Relaxed surfaces of PtTi3Mo4B8 (Pmmm)

Miller indices refer to the conventional cell with roughly a = 3.1 Å, b = 3.2 Å, c = 16.7 Å. A slab's termination, or an adsorbate's site, needn't be the most stable one. Unless it was free, the lattice is the bulk crystal's, which may come from another functional.

A (001) slab with Pt beyond the crystal's formula (8 B, 4 Mo, 2 Pt and 3 Ti atoms), relaxed in r2SCAN:
17
Lattice="3.0717 0 0 0 3.1904 0 0 0 31.4341" pbc="T T F"
Pt 0 0 7.454
Ti 1.536 1.595 8.912
B 0 0 9.758
B 1.536 0 10.653
Mo 0 1.595 11.402
Mo 1.536 0 13.174
B 0 1.595 13.907
B 1.536 1.595 14.842
Ti 0 0 15.717
B 1.536 1.595 16.592
B 0 1.595 17.527
Mo 1.536 0 18.26
Mo 0 1.595 20.032
B 1.536 0 20.781
B 0 0 21.676
Ti 1.536 1.595 22.523
Pt 0 0 23.98

A (001) slab (16 B, 8 Mo, 2 Pt and 6 Ti atoms), relaxed in r2SCAN:
32
Lattice="3.0717 0 0 0 6.3808 0 0 0 31.4341" pbc="T T F"
Pt 0 0 7.426
Ti 1.536 1.554 8.954
Ti 1.536 4.827 8.954
B 0 3.19 9.687
B 0 0 9.805
B 1.536 3.19 10.623
B 1.536 0 10.695
Mo 0 1.622 11.41
Mo 0 4.759 11.41
Mo 1.536 0 13.176
Mo 1.536 3.19 13.164
B 0 1.592 13.909
B 0 4.789 13.909
B 1.536 1.594 14.841
B 1.536 4.787 14.841
Ti 0 0 15.721
Ti 0 3.19 15.713
B 1.536 1.596 16.593
B 1.536 4.785 16.593
B 0 1.599 17.525
B 0 4.782 17.525
Mo 1.536 0 18.27
Mo 1.536 3.19 18.258
Mo 0 1.568 20.024
Mo 0 4.812 20.024
B 1.536 3.19 20.739
B 1.536 0 20.811
B 0 3.19 21.63
B 0 0 21.747
Ti 1.536 1.637 22.48
Ti 1.536 4.744 22.48
Pt 0 3.19 24.008

A (001) slab with B6Mo4Pt3Ti3 beyond the crystal's formula (30 B, 16 Mo, 6 Pt and 12 Ti atoms), relaxed in r2SCAN:
64
Lattice="4.4288 0 0 0.1679 4.4256 0 0 0 48.1682" pbc="T T F"
Pt 0 0 7.507
Pt 2.298 2.213 7.518
Ti 2.214 0 8.951
Ti 0.084 2.213 8.951
B 2.298 2.213 9.786
B 3.34 1.131 10.747
B 1.257 3.295 10.747
Mo 1.128 1.086 11.404
Mo 3.469 3.34 11.404
Mo 3.361 1.109 13.178
Mo 1.236 3.316 13.178
B 1.143 1.101 13.915
B 3.453 3.325 13.915
B 2.214 0 14.847
B 0.084 2.213 14.847
Ti 0 0 15.721
Ti 2.298 2.213 15.717
B 2.214 0 16.596
B 0.084 2.213 16.596
B 1.15 1.107 17.528
B 3.447 3.319 17.528
Mo 3.363 1.107 18.264
Mo 1.233 3.319 18.264
Mo 1.15 1.107 20.024
Mo 3.446 3.318 20.024
B 3.363 1.107 20.769
B 1.233 3.319 20.769
B 0 0 21.715
B 2.298 2.213 21.715
Ti 2.214 0 22.455
Ti 0.084 2.213 22.455
Pt 0 0 24.084
Pt 2.298 2.213 24.084
Ti 2.214 0 25.713
Ti 0.084 2.213 25.713
B 0 0 26.453
B 2.298 2.213 26.453
B 3.363 1.107 27.399
B 1.233 3.319 27.399
Mo 1.15 1.107 28.144
Mo 3.446 3.318 28.144
Mo 3.363 1.107 29.904
Mo 1.233 3.319 29.904
B 1.15 1.107 30.64
B 3.447 3.319 30.64
B 2.214 0 31.572
B 0.084 2.213 31.572
Ti 0 0 32.447
Ti 2.298 2.213 32.452
B 2.214 0 33.321
B 0.084 2.213 33.321
B 1.143 1.101 34.254
B 3.453 3.325 34.254
Mo 3.361 1.109 34.99
Mo 1.236 3.316 34.99
Mo 1.128 1.086 36.764
Mo 3.469 3.34 36.764
B 3.34 1.131 37.422
B 1.257 3.295 37.422
B 2.298 2.213 38.382
Ti 2.214 0 39.218
Ti 0.084 2.213 39.218
Pt 0 0 40.661
Pt 2.298 2.213 40.651
